Relaxed structures from a DFT study of these cases:
- bulk polar (Pca21) Hf0.5Zr0.5O2; ordered alloy, stress-free
- bulk fcc Rh; stress-free
- a shorted capacitor of polar (Pca21) Hf0.5Zr0.5O2 (111) between Rh(111) electrodes; 8 cation planes thick, ordered alloy, fcc Rh strained to fit the film, abrupt single-domain model

They can include metastable forms, forms that only their symmetry keeps from distorting, and reference structures, such as a clean host or a free molecule. Many lattices were held, and may come from another functional. Learned potentials proposed many of the starting structures, and made any amorphous part.

A periodic stack of film and electrode (16 Hf, 64 O, 35 Rh and 16 Zr atoms), relaxed in r2SCAN+rVV10 with its third lattice vector free:
131
Lattice="-3.4862 6.227 0 -7.2698 0 0 1.7408 1.5272 34.9017" pbc="T T T"
Hf -8.897 3.234 0.15
O -3.461 2.008 0.486
O -8.976 5.378 0.922
O -6.892 2.947 0.962
O -0.581 0.395 1.708
O -4.549 3.755 1.924
O -6.763 6.232 2.068
O -1.813 3.206 2.257
Hf -3.506 2.049 2.74
O -5.424 1.17 2.776
Zr -7.232 2.099 2.879
Zr -8.623 5.278 2.987
Hf -5.115 5.349 3.069
O -6.89 4.117 3.499
O -1.708 1.214 3.802
O -3.174 5.105 3.875
O -4.051 2.537 4.632
O -8.027 5.848 4.958
O -6.781 2.125 5.064
O -5.301 5.331 5.204
O -1.644 3.302 5.678
Hf -6.965 4.149 5.724
Zr -3.455 4.22 5.828
Zr -1.358 1.172 5.908
Hf -5.113 1.256 6.015
O -3.114 6.234 6.441
O -3.168 1.018 6.828
O -5.176 3.34 6.757
O -7.531 4.642 7.605
O -0.766 1.743 7.893
O -2.994 4.244 8.01
O -5.304 1.226 8.144
O -5.133 5.419 8.632
Hf -3.188 6.273 8.665
Zr -6.943 6.343 8.776
Zr -4.844 3.294 8.868
Hf -1.33 3.373 8.969
O -3.119 2.128 9.397
O -8.669 5.464 9.708
O -6.655 3.126 9.782
O -0.267 0.535 10.551
O -4.254 3.862 10.847
O -6.484 6.361 10.957
O -1.523 3.346 11.097
O -5.134 1.311 11.583
Hf -3.19 2.162 11.616
Zr -6.947 2.232 11.725
Zr -8.335 5.412 11.819
Hf -4.821 5.492 11.922
O -6.606 4.247 12.349
O -1.406 1.353 12.654
O -2.876 5.252 12.734
O -3.759 2.655 13.505
O -7.736 5.989 13.797
O -6.485 2.25 13.902
O -5.013 5.464 14.053
O -1.355 3.439 14.499
Hf -6.683 4.278 14.567
Zr -3.168 4.347 14.681
Zr -1.069 1.313 14.762
Hf -4.822 1.389 14.867
O -2.822 6.364 15.296
O -4.903 3.47 15.615
O -2.876 1.154 15.693
O -7.271 4.784 16.452
O -0.441 1.923 16.695
O -2.699 4.34 16.849
O -5.003 1.362 17.01
O -4.844 5.544 17.455
Hf -2.901 6.399 17.486
Zr -6.673 6.448 17.616
Zr -4.542 3.416 17.72
Hf -1.021 3.491 17.85
O -2.779 2.241 18.284
O -8.435 5.594 18.575
O -6.343 3.345 18.663
O -3.585 7.057 19.252
O -3.834 4.052 19.652
O -6.258 6.438 19.766
O -1.2 3.521 20.023
O -4.796 1.551 20.358
Hf -2.902 2.293 20.449
Zr -6.681 2.293 20.618
Zr -7.998 5.534 20.67
Hf -4.549 5.624 20.662
O -6.189 4.368 21.219
O -2.627 5.942 21.331
O -1.229 1.414 21.378
Rh -5.57 4.703 23.232
Rh -3.51 2.952 23.293
Rh -2.874 5.635 23.33
Rh -7.562 6.551 23.348
Rh -1.473 1.215 23.368
Rh -6.093 2.095 23.416
Rh -0.879 3.864 23.386
Rh -3.999 4.475 25.427
Rh -4.548 1.809 25.542
Rh -1.972 2.682 25.496
Rh -6.597 3.582 25.532
Rh -1.356 5.362 25.512
Rh -6.009 6.234 25.463
Rh -3.405 7.124 25.489
Rh -4.47 5.964 27.641
Rh -3.008 1.514 27.67
Rh -0.398 2.407 27.661
Rh -5.062 3.284 27.68
Rh -2.433 4.194 27.663
Rh -7.091 5.067 27.686
Rh -1.855 6.841 27.685
Rh -3.485 3.013 29.777
Rh -5.548 4.769 29.829
Rh -2.904 5.69 29.841
Rh -4.944 7.447 29.829
Rh -6.107 2.099 29.884
Rh -0.854 3.911 29.865
Rh -7.565 6.577 29.876
Rh -1.934 2.74 31.934
Rh -3.938 4.517 31.917
Rh -6.009 6.269 31.923
Rh -4.483 1.91 32.028
Rh -6.599 3.57 32.006
Rh -1.388 5.406 32.041
Rh -3.427 7.142 32.046
O -6.012 5.981 33.876
O 0.694 3.137 34.034
O -3.845 2.603 34.124
O -1.505 5.718 34.133
O -3.682 6.854 34.489
Hf -1.748 7.717 34.744
Zr -3.412 4.708 34.794
Zr -5.555 7.737 34.846
